Relaxed crystal structures

LaAuSn (P63mc), relaxed in r2SCAN:
{"group": "P6_3mc", "cell": {"a": 4.759, "c": 8.074}, "sites": [["La", "2a", 0, 0, 0], ["Au", "2b", "1/3", "2/3", 0.2035], ["Sn", "2b", "1/3", "2/3", 0.7753]]}

LaNi2Sn2 (P21/m), no spin, relaxed in r2SCAN:
{"group": "P2_1/m", "cell": {"a": 4.508, "b": 4.454, "c": 10.119, "beta": 92.13}, "sites": [["La", "2e", 0.267, 0.25, 0.2602], ["Sn", "2e", 0.7482, 0.25, -0.0003], ["Ni", "2e", 0.6893, 0.25, 0.4985], ["Ni", "2e", 0.2376, 0.25, 0.8723], ["Sn", "2e", 0.21, 0.25, 0.6195]]}

LaAu2Sn2 (P4/nmm), relaxed in r2SCAN:
{"group": "P4/nmm", "origin": 2, "cell": {"a": 4.703, "c": 11.089}, "sites": [["La", "2c", 0.25, 0.25, 0.2664], ["Sn", "2a", 0.75, 0.25, 0], ["Au", "2b", 0.75, 0.25, 0.5], ["Au", "2c", 0.25, 0.25, 0.8662], ["Sn", "2c", 0.25, 0.25, 0.6282]]}

La3Au4Sn4 (Immm), relaxed in r2SCAN:
{"group": "Immm", "cell": {"a": 15.818, "b": 7.342, "c": 4.746}, "sites": [["La", "2d", 0.5, 0, 0.5], ["La", "4e", 0.1331, 0, 0], ["Au", "8n", 0.3336, 0.1954, 0], ["Sn", "4f", 0.2163, 0.5, 0], ["Sn", "4h", 0, 0.1932, 0.5]]}

La2Au2Sn (P4/mbm), relaxed in r2SCAN:
{"group": "P4/mbm", "cell": {"a": 8.142, "c": 4.03}, "sites": [["La", "4h", 0.1757, 0.6757, 0.5], ["Au", "4g", 0.3758, 0.8758, 0], ["Sn", "2a", 0, 0, 0]]}

LaAu2Sn (Fm-3m), relaxed in r2SCAN:
{"group": "Fm-3m", "cell": {"a": 7.225}, "sites": [["La", "4a", 0, 0, 0], ["Sn", "4b", 0.5, 0.5, 0.5], ["Au", "8c", 0.25, 0.25, 0.25]]}

LaAu2Sn (P63/mmc), relaxed in r2SCAN:
{"group": "P6_3/mmc", "cell": {"a": 4.761, "c": 9.847}, "sites": [["La", "2c", "1/3", "2/3", 0.25], ["Sn", "2a", 0, 0, 0], ["Au", "4f", "1/3", "2/3", 0.5975]]}

LaAu2Sn (R-3m), no spin, relaxed in r2SCAN:
{"group": "R-3m", "cell": {"a": 4.787, "c": 43.836}, "sites": [["La", "3a", 0, 0, 0], ["La", "6c", 0, 0, 0.2224], ["Sn", "3b", 0, 0, 0.5], ["Sn", "6c", 0, 0, 0.3858], ["Au", "6c", 0, 0, 0.297], ["Au", "6c", 0, 0, 0.0782], ["Au", "6c", 0, 0, 0.145]]}

LaAu2Sn (R-3m), relaxed in r2SCAN:
{"group": "R-3m", "cell": {"a": 4.784, "c": 73.105}, "sites": [["La", "3a", 0, 0, 0], ["La", "6c", 0, 0, 0.2668], ["La", "6c", 0, 0, 0.1333], ["Sn", "3b", 0, 0, 0.5], ["Sn", "6c", 0, 0, 0.3649], ["Sn", "6c", 0, 0, 0.4331], ["Au", "6c", 0, 0, 0.3115], ["Au", "6c", 0, 0, 0.0468], ["Au", "6c", 0, 0, 0.087], ["Au", "6c", 0, 0, 0.2204], ["Au", "6c", 0, 0, 0.1797]]}

La4Ni7Sn8 (P-42m), relaxed in r2SCAN:
{"group": "P-42m", "cell": {"a": 6.338, "c": 10.051}, "sites": [["La", "4n", 0.2547, 0.2547, 0.7609], ["Ni", "1d", 0.5, 0.5, 0], ["Ni", "2e", 0.5, 0, 0], ["Ni", "4n", 0.2487, 0.2487, 0.3703], ["Sn", "4n", 0.2474, 0.2474, 0.117], ["Sn", "1c", 0, 0, 0.5], ["Sn", "1b", 0.5, 0.5, 0.5], ["Sn", "2f", 0.5, 0, 0.5]]}
